Relaxed structures from a DFT study of the reaction Si3H8(g) → Si2H5* + SiH3* (dissociative adsorption; the two halves go to facing atoms of two dimer rows) at whichever two nearby dimer atoms give the lowest path (bare Si and bare Si) on clean Si(001)-2×1

They can include metastable forms and reference structures, such as a clean host or a free molecule. Learned potentials proposed many of the starting structures, and made any amorphous part.

A slab (H40Si115), relaxed in r2SCAN+rVV10 with the first 64 atoms held:
155
Lattice="15.3748 0 0 0 15.3748 0 0 0 27.5" pbc="T T F"
H 1.922 0.789 6
H 5.766 0.789 6
H 9.609 0.789 6
H 13.453 0.789 6
H 1.922 3.055 6
H 5.766 3.055 6
H 9.609 3.055 6
H 13.453 3.055 6
H 1.922 4.633 6
H 5.766 4.633 6
H 9.609 4.633 6
H 13.453 4.633 6
H 1.922 6.899 6
H 5.766 6.899 6
H 9.609 6.899 6
H 13.453 6.899 6
H 1.922 8.476 6
H 5.766 8.476 6
H 9.609 8.476 6
H 13.453 8.476 6
H 1.922 10.742 6
H 5.766 10.742 6
H 9.609 10.742 6
H 13.453 10.742 6
H 1.922 12.32 6
H 5.766 12.32 6
H 9.609 12.32 6
H 13.453 12.32 6
H 1.922 14.586 6
H 5.766 14.586 6
H 9.609 14.586 6
H 13.453 14.586 6
Si 1.922 1.922 6.968
Si 5.766 1.922 6.968
Si 9.609 1.922 6.968
Si 13.453 1.922 6.968
Si 1.922 5.766 6.968
Si 5.766 5.766 6.968
Si 9.609 5.766 6.968
Si 13.453 5.766 6.968
Si 1.922 9.609 6.968
Si 5.766 9.609 6.968
Si 9.609 9.609 6.968
Si 13.453 9.609 6.968
Si 1.922 13.453 6.968
Si 5.766 13.453 6.968
Si 9.609 13.453 6.968
Si 13.453 13.453 6.968
Si 0 1.922 8.327
Si 3.844 1.922 8.327
Si 7.687 1.922 8.327
Si 11.531 1.922 8.327
Si 0 5.766 8.327
Si 3.844 5.766 8.327
Si 7.687 5.766 8.327
Si 11.531 5.766 8.327
Si 0 9.609 8.327
Si 3.844 9.609 8.327
Si 7.687 9.609 8.327
Si 11.531 9.609 8.327
Si 0 13.453 8.327
Si 3.844 13.453 8.327
Si 7.687 13.453 8.327
Si 11.531 13.453 8.327
Si 3.862 -0.001 9.686
Si 7.625 0 9.682
Si 11.547 -0.001 9.686
Si 15.311 -0.001 9.681
Si 3.899 3.842 9.681
Si 7.674 3.842 9.685
Si 11.591 3.846 9.692
Si 15.352 3.844 9.688
Si 3.856 7.687 9.682
Si 7.631 7.687 9.674
Si 11.562 7.687 9.68
Si 15.31 7.687 9.681
Si 3.898 11.533 9.679
Si 7.674 11.534 9.682
Si 11.595 11.53 9.689
Si 15.352 11.531 9.687
Si 9.577 0.001 10.943
Si 1.945 3.845 10.944
Si 1.888 7.685 10.939
Si 9.59 7.686 10.922
Si 1.945 11.531 10.942
Si 9.637 11.534 10.948
Si 1.892 15.372 10.939
Si 9.634 3.849 10.958
Si 5.741 -0.001 11.143
Si 5.792 3.83 11.128
Si 5.744 7.685 11.123
Si 5.791 11.547 11.123
Si 13.426 15.373 11.142
Si 13.479 3.856 11.157
Si 13.432 7.687 11.15
Si 13.481 11.52 11.156
Si 9.649 9.601 12.242
Si 1.92 1.918 12.263
Si 9.61 1.919 12.278
Si 1.918 5.766 12.268
Si 9.644 5.782 12.263
Si 1.914 9.609 12.261
Si 1.925 13.453 12.269
Si 9.613 13.457 12.278
Si 13.458 1.921 12.549
Si 5.752 5.755 12.519
Si 5.752 9.62 12.507
Si 5.77 1.918 12.555
Si 13.457 5.779 12.578
Si 13.459 9.598 12.576
Si 5.77 13.455 12.555
Si 13.461 13.451 12.552
Si 7.787 5.795 13.746
Si 7.794 9.582 13.715
Si 0.11 1.814 13.801
Si 7.797 1.799 13.819
Si 3.736 2.018 13.796
Si 11.433 2.02 13.807
Si 3.733 5.655 13.768
Si 11.404 5.728 13.812
Si 0.125 5.897 13.829
Si 0.126 9.478 13.83
Si 3.732 9.718 13.752
Si 11.401 9.655 13.797
Si 3.742 13.342 13.807
Si 11.435 13.352 13.809
Si 0.114 13.552 13.807
Si 7.797 13.573 13.818
Si 8.721 3.808 14.54
Si 0.99 3.851 14.522
Si 1.002 11.517 14.533
Si 8.721 11.562 14.534
Si 2.847 15.368 14.539
Si 10.549 -0.002 14.553
Si 2.98 7.689 14.653
Si 8.421 7.699 14.987
Si 10.841 7.697 15.01
Si 3.213 3.843 15.229
Si 10.931 3.862 15.224
Si 3.232 11.51 15.242
Si 10.932 11.51 15.225
Si 0.677 7.687 15.334
Si 0.625 15.373 15.262
Si 8.322 15.372 15.284
H 4.176 7.94 16.162
H 4.948 5.779 16.89
Si 7.351 7.895 17.065
Si 5.095 7.226 17.18
Si 11.576 7.77 17.231
H 13.028 8.082 17.269
H 7.454 9.3 17.545
H 11.336 6.463 17.896
H 10.828 8.824 17.966
H 7.976 7.005 18.086
H 4.491 7.541 18.499

A slab (H40Si115), relaxed in r2SCAN+rVV10 with the first 64 atoms held:
155
Lattice="15.3748 0 0 0 15.3748 0 0 0 27.5" pbc="T T F"
H 1.922 0.789 6
H 5.766 0.789 6
H 9.609 0.789 6
H 13.453 0.789 6
H 1.922 3.055 6
H 5.766 3.055 6
H 9.609 3.055 6
H 13.453 3.055 6
H 1.922 4.633 6
H 5.766 4.633 6
H 9.609 4.633 6
H 13.453 4.633 6
H 1.922 6.899 6
H 5.766 6.899 6
H 9.609 6.899 6
H 13.453 6.899 6
H 1.922 8.476 6
H 5.766 8.476 6
H 9.609 8.476 6
H 13.453 8.476 6
H 1.922 10.742 6
H 5.766 10.742 6
H 9.609 10.742 6
H 13.453 10.742 6
H 1.922 12.32 6
H 5.766 12.32 6
H 9.609 12.32 6
H 13.453 12.32 6
H 1.922 14.586 6
H 5.766 14.586 6
H 9.609 14.586 6
H 13.453 14.586 6
Si 1.922 1.922 6.968
Si 5.766 1.922 6.968
Si 9.609 1.922 6.968
Si 13.453 1.922 6.968
Si 1.922 5.766 6.968
Si 5.766 5.766 6.968
Si 9.609 5.766 6.968
Si 13.453 5.766 6.968
Si 1.922 9.609 6.968
Si 5.766 9.609 6.968
Si 9.609 9.609 6.968
Si 13.453 9.609 6.968
Si 1.922 13.453 6.968
Si 5.766 13.453 6.968
Si 9.609 13.453 6.968
Si 13.453 13.453 6.968
Si 0 1.922 8.327
Si 3.844 1.922 8.327
Si 7.687 1.922 8.327
Si 11.531 1.922 8.327
Si 0 5.766 8.327
Si 3.844 5.766 8.327
Si 7.687 5.766 8.327
Si 11.531 5.766 8.327
Si 0 9.609 8.327
Si 3.844 9.609 8.327
Si 7.687 9.609 8.327
Si 11.531 9.609 8.327
Si 0 13.453 8.327
Si 3.844 13.453 8.327
Si 7.687 13.453 8.327
Si 11.531 13.453 8.327
Si 3.863 0.001 9.69
Si 7.628 0.002 9.687
Si 11.542 0.002 9.691
Si 15.308 0.001 9.683
Si 3.903 3.84 9.676
Si 7.672 3.84 9.681
Si 11.596 3.84 9.68
Si 15.356 3.843 9.685
Si 3.859 7.689 9.683
Si 7.633 7.688 9.678
Si 11.563 7.691 9.675
Si 15.313 7.688 9.682
Si 3.904 11.532 9.681
Si 7.671 11.531 9.687
Si 11.582 11.529 9.691
Si 15.351 11.531 9.687
Si 1.889 0.001 10.941
Si 1.952 3.844 10.938
Si 9.641 3.829 10.934
Si 1.891 7.687 10.943
Si 9.598 7.691 10.921
Si 1.948 11.532 10.938
Si 9.576 0.007 10.96
Si 9.626 11.523 10.964
Si 13.422 0.005 11.145
Si 5.788 3.83 11.125
Si 13.481 3.846 11.143
Si 5.743 7.69 11.128
Si 13.432 7.688 11.144
Si 5.792 11.539 11.138
Si 13.473 11.528 11.148
Si 5.743 0.002 11.15
Si 9.674 5.765 12.209
Si 1.921 1.925 12.267
Si 9.611 1.928 12.294
Si 1.925 5.764 12.269
Si 1.919 9.612 12.267
Si 9.634 9.589 12.273
Si 1.92 13.453 12.267
Si 9.606 13.454 12.281
Si 5.753 5.757 12.512
Si 5.752 9.612 12.537
Si 13.451 13.456 12.55
Si 5.773 1.927 12.563
Si 13.444 1.928 12.555
Si 13.445 5.765 12.551
Si 13.441 9.607 12.56
Si 5.77 13.454 12.56
Si 7.831 5.78 13.651
Si 0.104 1.82 13.803
Si 7.805 1.833 13.822
Si 3.738 2.033 13.802
Si 11.428 2.06 13.831
Si 3.746 5.655 13.8
Si 11.406 5.688 13.78
Si 0.104 5.869 13.8
Si 0.102 9.503 13.802
Si 7.786 9.566 13.777
Si 3.734 9.724 13.801
Si 11.404 9.653 13.809
Si 3.735 13.347 13.803
Si 11.425 13.369 13.807
Si 0.104 13.559 13.803
Si 7.795 13.576 13.824
Si 2.851 0.004 14.534
Si 10.549 0.029 14.547
Si 0.993 3.846 14.544
Si 2.863 7.687 14.529
Si 0.989 11.531 14.538
Si 8.717 11.564 14.552
Si 8.658 3.849 14.692
Si 8.472 7.635 14.958
Si 10.878 7.658 14.977
Si 10.929 11.521 15.22
Si 0.628 0.003 15.257
Si 8.326 0.016 15.268
Si 3.225 3.845 15.268
Si 10.967 3.889 15.296
Si 0.642 7.685 15.251
Si 3.216 11.535 15.266
H 7.747 3.99 16.256
H 5.936 7.316 16.818
Si 7.408 7.141 16.983
Si 11.614 7.59 17.199
H 13.042 7.181 17.251
Si 7.719 4.877 17.544
H 11.462 8.925 17.832
H 10.805 6.611 17.973
H 8.995 4.557 18.219
H 7.852 7.928 18.166
H 6.568 4.277 18.265

A slab (H40Si115), relaxed in r2SCAN+rVV10 with the first 64 atoms held:
155
Lattice="15.3748 0 0 0 15.3748 0 0 0 27.5" pbc="T T F"
H 1.922 0.789 6
H 5.766 0.789 6
H 9.609 0.789 6
H 13.453 0.789 6
H 1.922 3.055 6
H 5.766 3.055 6
H 9.609 3.055 6
H 13.453 3.055 6
H 1.922 4.633 6
H 5.766 4.633 6
H 9.609 4.633 6
H 13.453 4.633 6
H 1.922 6.899 6
H 5.766 6.899 6
H 9.609 6.899 6
H 13.453 6.899 6
H 1.922 8.476 6
H 5.766 8.476 6
H 9.609 8.476 6
H 13.453 8.476 6
H 1.922 10.742 6
H 5.766 10.742 6
H 9.609 10.742 6
H 13.453 10.742 6
H 1.922 12.32 6
H 5.766 12.32 6
H 9.609 12.32 6
H 13.453 12.32 6
H 1.922 14.586 6
H 5.766 14.586 6
H 9.609 14.586 6
H 13.453 14.586 6
Si 1.922 1.922 6.968
Si 5.766 1.922 6.968
Si 9.609 1.922 6.968
Si 13.453 1.922 6.968
Si 1.922 5.766 6.968
Si 5.766 5.766 6.968
Si 9.609 5.766 6.968
Si 13.453 5.766 6.968
Si 1.922 9.609 6.968
Si 5.766 9.609 6.968
Si 9.609 9.609 6.968
Si 13.453 9.609 6.968
Si 1.922 13.453 6.968
Si 5.766 13.453 6.968
Si 9.609 13.453 6.968
Si 13.453 13.453 6.968
Si 0 1.922 8.327
Si 3.844 1.922 8.327
Si 7.687 1.922 8.327
Si 11.531 1.922 8.327
Si 0 5.766 8.327
Si 3.844 5.766 8.327
Si 7.687 5.766 8.327
Si 11.531 5.766 8.327
Si 0 9.609 8.327
Si 3.844 9.609 8.327
Si 7.687 9.609 8.327
Si 11.531 9.609 8.327
Si 0 13.453 8.327
Si 3.844 13.453 8.327
Si 7.687 13.453 8.327
Si 11.531 13.453 8.327
Si 3.862 0.001 9.69
Si 7.627 0.002 9.686
Si 11.542 0.002 9.691
Si 15.309 0.001 9.684
Si 3.902 3.841 9.675
Si 7.673 3.84 9.681
Si 11.597 3.84 9.68
Si 15.356 3.843 9.686
Si 3.859 7.689 9.683
Si 7.634 7.688 9.678
Si 11.564 7.691 9.676
Si 15.313 7.688 9.682
Si 3.903 11.532 9.681
Si 7.671 11.531 9.686
Si 11.583 11.529 9.692
Si 15.35 11.531 9.688
Si 1.889 0.001 10.943
Si 1.952 3.843 10.939
Si 9.642 3.832 10.934
Si 1.891 7.687 10.942
Si 9.599 7.691 10.922
Si 1.948 11.532 10.939
Si 9.575 0.007 10.958
Si 9.627 11.524 10.963
Si 5.742 0.002 11.148
Si 13.422 0.005 11.147
Si 5.788 3.832 11.123
Si 13.481 3.845 11.145
Si 5.743 7.69 11.128
Si 13.432 7.687 11.145
Si 5.791 11.538 11.136
Si 13.473 11.529 11.15
Si 9.676 5.766 12.212
Si 1.924 1.924 12.27
Si 9.608 1.929 12.291
Si 1.925 5.763 12.269
Si 1.919 9.611 12.267
Si 9.633 9.591 12.272
Si 1.923 13.452 12.269
Si 9.604 13.455 12.28
Si 5.753 5.757 12.51
Si 5.752 9.612 12.536
Si 5.772 1.928 12.558
Si 13.444 1.927 12.559
Si 13.445 5.765 12.553
Si 13.44 9.607 12.561
Si 5.769 13.453 12.555
Si 13.45 13.457 12.554
Si 7.831 5.78 13.651
Si 0.106 1.82 13.806
Si 7.802 1.835 13.818
Si 3.742 2.033 13.804
Si 11.423 2.058 13.83
Si 3.747 5.655 13.799
Si 11.408 5.688 13.784
Si 0.105 5.868 13.8
Si 0.103 9.502 13.803
Si 7.785 9.567 13.776
Si 3.735 9.723 13.8
Si 11.402 9.655 13.809
Si 3.74 13.346 13.804
Si 11.421 13.372 13.808
Si 0.106 13.558 13.805
Si 7.791 13.574 13.821
Si 2.861 0.002 14.536
Si 10.533 0.03 14.544
Si 0.996 3.846 14.544
Si 2.864 7.687 14.529
Si 0.992 11.529 14.539
Si 8.714 11.565 14.553
Si 8.655 3.849 14.692
Si 8.469 7.635 14.956
Si 10.875 7.661 14.978
Si 10.927 11.522 15.22
Si 0.639 0.001 15.256
Si 8.308 0.017 15.266
Si 3.228 3.846 15.268
Si 10.965 3.887 15.296
Si 0.643 7.684 15.251
Si 3.218 11.533 15.267
H 7.749 3.988 16.257
H 5.933 7.315 16.818
Si 7.405 7.141 16.98
Si 11.578 7.635 17.21
H 13.044 7.406 17.289
Si 7.72 4.878 17.543
H 11.249 8.931 17.857
H 10.879 6.552 17.951
H 8.997 4.561 18.219
H 7.85 7.927 18.164
H 6.569 4.277 18.265

A slab (H40Si115), relaxed in r2SCAN+rVV10 with the first 64 atoms held:
155
Lattice="15.3748 0 0 0 15.3748 0 0 0 27.5" pbc="T T F"
H 1.922 0.789 6
H 5.766 0.789 6
H 9.609 0.789 6
H 13.453 0.789 6
H 1.922 3.055 6
H 5.766 3.055 6
H 9.609 3.055 6
H 13.453 3.055 6
H 1.922 4.633 6
H 5.766 4.633 6
H 9.609 4.633 6
H 13.453 4.633 6
H 1.922 6.899 6
H 5.766 6.899 6
H 9.609 6.899 6
H 13.453 6.899 6
H 1.922 8.476 6
H 5.766 8.476 6
H 9.609 8.476 6
H 13.453 8.476 6
H 1.922 10.742 6
H 5.766 10.742 6
H 9.609 10.742 6
H 13.453 10.742 6
H 1.922 12.32 6
H 5.766 12.32 6
H 9.609 12.32 6
H 13.453 12.32 6
H 1.922 14.586 6
H 5.766 14.586 6
H 9.609 14.586 6
H 13.453 14.586 6
Si 1.922 1.922 6.968
Si 5.766 1.922 6.968
Si 9.609 1.922 6.968
Si 13.453 1.922 6.968
Si 1.922 5.766 6.968
Si 5.766 5.766 6.968
Si 9.609 5.766 6.968
Si 13.453 5.766 6.968
Si 1.922 9.609 6.968
Si 5.766 9.609 6.968
Si 9.609 9.609 6.968
Si 13.453 9.609 6.968
Si 1.922 13.453 6.968
Si 5.766 13.453 6.968
Si 9.609 13.453 6.968
Si 13.453 13.453 6.968
Si 0 1.922 8.327
Si 3.844 1.922 8.327
Si 7.687 1.922 8.327
Si 11.531 1.922 8.327
Si 0 5.766 8.327
Si 3.844 5.766 8.327
Si 7.687 5.766 8.327
Si 11.531 5.766 8.327
Si 0 9.609 8.327
Si 3.844 9.609 8.327
Si 7.687 9.609 8.327
Si 11.531 9.609 8.327
Si 0 13.453 8.327
Si 3.844 13.453 8.327
Si 7.687 13.453 8.327
Si 11.531 13.453 8.327
Si 3.862 0 9.686
Si 7.625 0 9.682
Si 11.547 -0.001 9.687
Si 15.311 -0.001 9.681
Si 3.899 3.842 9.681
Si 7.673 3.842 9.684
Si 11.591 3.846 9.692
Si 15.351 3.844 9.688
Si 3.857 7.687 9.682
Si 7.631 7.687 9.675
Si 11.562 7.687 9.68
Si 15.31 7.687 9.682
Si 3.898 11.533 9.678
Si 7.674 11.534 9.682
Si 11.595 11.53 9.689
Si 15.352 11.532 9.687
Si 9.577 0.001 10.943
Si 1.945 3.846 10.944
Si 1.888 7.686 10.939
Si 9.591 7.687 10.923
Si 1.945 11.531 10.942
Si 9.637 11.535 10.949
Si 1.891 15.373 10.939
Si 9.633 3.849 10.957
Si 5.74 -0.001 11.143
Si 5.791 3.83 11.127
Si 5.744 7.685 11.123
Si 5.791 11.546 11.122
Si 13.426 15.373 11.143
Si 13.479 3.855 11.158
Si 13.432 7.687 11.151
Si 13.481 11.52 11.157
Si 9.651 9.601 12.243
Si 1.92 1.919 12.264
Si 9.61 1.92 12.277
Si 1.918 5.766 12.268
Si 9.644 5.782 12.262
Si 1.914 9.61 12.262
Si 1.924 13.453 12.269
Si 9.613 13.458 12.279
Si 5.752 5.755 12.517
Si 5.752 9.62 12.506
Si 5.769 1.919 12.553
Si 13.457 1.92 12.552
Si 13.457 5.778 12.579
Si 13.459 9.598 12.578
Si 5.769 13.453 12.553
Si 13.461 13.451 12.555
Si 7.787 5.795 13.744
Si 7.793 9.584 13.714
Si 0.11 1.812 13.804
Si 7.794 1.8 13.816
Si 3.737 2.021 13.795
Si 11.43 2.018 13.808
Si 3.733 5.655 13.767
Si 11.403 5.726 13.813
Si 0.125 5.895 13.829
Si 0.127 9.477 13.831
Si 3.732 9.719 13.752
Si 11.401 9.654 13.8
Si 3.743 13.34 13.805
Si 11.433 13.353 13.812
Si 0.115 13.551 13.809
Si 7.795 13.572 13.816
Si 0.991 3.849 14.522
Si 8.719 3.808 14.541
Si 1.004 11.516 14.533
Si 8.719 11.563 14.535
Si 2.855 15.368 14.539
Si 10.541 15.372 14.554
Si 2.98 7.69 14.651
Si 8.42 7.699 14.985
Si 10.839 7.694 15.011
Si 3.215 3.844 15.231
Si 10.929 3.86 15.226
Si 3.235 11.51 15.244
Si 10.93 11.51 15.226
Si 0.677 7.685 15.335
Si 0.634 15.371 15.262
Si 8.313 15.373 15.284
H 4.174 7.942 16.16
H 4.942 5.782 16.895
Si 7.349 7.894 17.062
Si 5.091 7.229 17.18
Si 11.536 7.763 17.244
H 13.007 7.962 17.32
H 7.454 9.298 17.545
H 11.178 6.498 17.936
H 10.852 8.892 17.928
H 7.973 7.001 18.082
H 4.489 7.552 18.497
